Relaxed surfaces of S2Al3Si2As (P3m1)

Miller indices refer to the conventional cell with roughly a = 3.8 Å, c = 14.8 Å. A slab's termination, or an adsorbate's site, needn't be the most stable one. Unless it was free, the lattice is the bulk crystal's, which may come from another functional.

A (0001) slab (3 Al, 1 As, 2 S and 2 Si atoms), relaxed in r2SCAN with the first 4 atoms held:
8
Lattice="3.7881 0 0 -1.894 3.2806 0 0 0 24.8024" pbc="T T F"
Si 1.894 1.094 10.318
Si 0 0 11.134
Al 0 0 13.585
As 0 2.187 14.579
S 0 2.187 6.972
Al 1.894 1.094 7.888
Al 0 2.187 16.947
S 1.894 1.094 17.857

A (11-20) slab (18 Al, 6 As, 12 S and 12 Si atoms), relaxed in r2SCAN:
48
Lattice="6.5611 0 0 0 14.2749 0 0 0 23.3902" pbc="T T F"
As 2.306 9.178 6.365
Si 4.212 5.075 6.538
S 2.286 1.667 7.216
Al 0.301 8.215 7.23
S 4.256 12.5 7.185
Si 6.194 5.851 7.372
Al 2.444 11.298 7.436
Al 4.121 2.853 7.481
Al 3.242 8.318 8.541
Si 3.352 5.863 8.67
As 5.451 9.301 8.827
S 5.506 1.687 8.944
Al 1.149 2.528 8.907
Si 1.157 4.961 8.871
Al 5.419 11.704 8.875
S 1.076 12.473 8.891
As 2.224 9.241 10.606
Si 4.366 5.062 10.669
S 2.23 1.689 10.826
Al 4.4 2.618 10.778
Si 0.011 5.87 10.771
Al 6.549 8.31 10.79
Al 2.172 11.636 10.764
S 4.354 12.509 10.814
S 5.51 1.689 12.564
Al 1.12 2.618 12.613
Si 3.292 5.87 12.619
Al 3.268 8.31 12.6
Al 5.452 11.636 12.626
S 1.073 12.509 12.576
Si 1.086 5.062 12.721
As 5.504 9.241 12.784
S 2.226 1.687 14.446
Al 4.429 2.528 14.483
Si 4.438 4.961 14.519
Al 2.139 11.704 14.515
S 4.357 12.473 14.499
As 2.17 9.301 14.563
Si 0.071 5.863 14.72
Al 6.522 8.318 14.85
Al 0.84 2.853 15.909
Si 2.913 5.851 16.018
Al 5.725 11.298 15.954
S 5.566 1.667 16.174
Al 3.582 8.215 16.16
S 0.976 12.5 16.205
Si 0.932 5.075 16.852
As 5.587 9.178 17.025

A (01-16) slab (18 Al, 6 As, 12 S and 12 Si atoms), relaxed in r2SCAN with the first 24 atoms held:
48
Lattice="3.7881 0 0 0 24.3148 0 0 0 29.7914" pbc="T T F"
S 1.894 17.096 12.738
As 1.894 11.639 12.812
Al 0 15.689 12.815
Si 1.894 6.075 13.033
Al 0 10.17 12.975
Al 1.894 0.631 13.09
Si 0 4.711 13.052
S 0 23.514 13.202
As 0 14.295 14.738
Al 1.894 18.345 14.741
S 0 19.751 14.664
Al 1.894 12.826 14.901
Al 0 3.287 15.016
Si 1.894 7.367 14.977
Si 0 8.731 14.959
S 1.894 1.855 15.128
S 1.894 22.407 16.59
As 1.894 16.95 16.664
Al 0 21 16.667
Al 0 15.481 16.827
Al 1.894 5.942 16.942
Si 0 10.022 16.903
Si 1.894 11.387 16.885
S 0 4.51 17.054
Al 1.894 8.093 6.555
S 0 9.533 6.968
As 1.894 6.49 8.56
Al 0 10.496 8.99
S 1.894 11.911 8.974
Al 0 5.279 9.253
S 0 14.478 10.839
Si 0 3.537 10.911
Al 1.894 7.467 10.942
As 0 8.966 10.855
Al 1.894 13.088 10.929
Si 1.894 2.369 11.386
Al 1.894 18.581 18.563
Al 0 8.495 18.793
Si 1.894 12.628 18.868
Si 0 14.044 18.9
As 0 20.01 18.914
S 1.894 7.113 18.969
Si 1.894 16.68 20.182
Al 1.894 10.97 20.627
Si 0 15.578 20.821
S 0 9.613 20.872
Al 0 13.513 21.951
S 1.894 12.319 22.584

A (11-23) slab (18 Al, 6 As, 12 S and 12 Si atoms), relaxed in r2SCAN with the first 20 atoms held:
48
Lattice="6.5611 0 0 3.2806 15.3642 0 0 0 26.7433" pbc="T T F"
Al 3.281 6.988 11.17
As 5.468 7.912 11.537
Si 4.374 3.253 11.721
Si 6.561 4.011 12.023
S 8.748 14.797 12.239
Al 5.468 10.119 12.416
Al 1.094 0.298 12.584
S 7.655 10.944 12.744
Al 6.561 6.288 12.929
As 2.187 7.212 13.297
Si 1.094 2.552 13.481
Si 3.281 3.31 13.783
S 5.468 14.096 13.999
Al 2.187 9.418 14.175
Al 7.655 14.962 14.343
S 4.374 10.244 14.504
Al 3.281 5.588 14.689
As 5.468 6.511 15.057
Si 4.374 1.852 15.241
Si 6.561 2.61 15.542
S 2.311 1.332 7.238
Al 4.109 2.385 7.939
Si 4.191 4.806 7.913
S 5.506 0.772 8.861
Si 6.196 5.211 8.925
Al 1.16 1.535 9.116
As 2.389 8.567 9.337
Al 6.881 7.451 9.662
Si 1.173 3.828 9.945
Si 3.353 4.74 10.187
S 2.226 0.057 10.602
Al 4.393 0.947 10.906
Al 2.462 10.281 10.975
S 4.287 11.481 11.141
S 8.8 13.524 15.596
Al 4.075 14.732 15.738
Al 5.447 8.762 15.863
S 7.631 9.574 16.174
Al 6.48 4.843 16.615
As 2.149 5.814 16.86
Si 2.861 2.125 16.966
Si 0.823 1.168 17.351
Al 2.122 8.084 17.653
S 4.345 8.802 17.915
Al 3.558 4.243 17.975
Al 5.73 7.174 18.816
As 5.626 4.81 19.004
S 7.509 8.248 19.514
